Relaxed point defects in MoTa3C4 (Pm-3m)

Each is one defect in a periodic cell, named by the atoms that it adds and removes. Nearby atoms may have rearranged, and its site needn't be the most stable one. Unless it was free, the lattice is the bulk crystal's, which may come from another functional.

One interstitial H atom (C16HMo4Ta12), relaxed in r2SCAN with the lattice free:
33
Lattice="4.4451 4.4451 -4.4444 -4.4766 4.4596 -4.4614 -4.4596 4.4766 4.4614" pbc="T T T"
Ta 2.198 6.635 -4.459
Ta -2.252 6.683 -4.451
C -0.023 6.682 -4.456
C -2.253 8.912 -4.456
Ta -2.3 11.132 -4.459
Mo -4.378 4.556 -4.164
Ta -0.012 2.286 -2.258
Ta 0.007 6.532 -2.279
Ta -6.648 8.922 -2.258
Ta -2.403 8.941 -2.279
Ta -2.189 4.435 -2.207
C -0.005 4.432 -2.23
Ta 2.157 4.437 -2.208
C -4.463 4.472 -2.198
Ta -4.499 6.745 -2.207
C -2.251 6.684 -2.233
C 2.21 6.669 -2.229
C -4.502 8.929 -2.23
Ta -4.497 11.091 -2.208
C -2.266 11.145 -2.229
H -0.556 8.378 -1.525
Mo -4.442 4.493 -0.185
C -0.007 2.19 -0.016
Mo -0.076 4.343 0.016
C -2.26 4.457 -0.002
C -4.478 6.674 -0.002
Ta -2.214 6.721 -0.013
C -0.021 6.723 -0.014
C -6.744 8.927 -0.016
Mo -4.592 8.858 0.016
C -2.211 8.913 -0.014
C -4.436 4.499 2.15
C -2.247 6.687 2.227
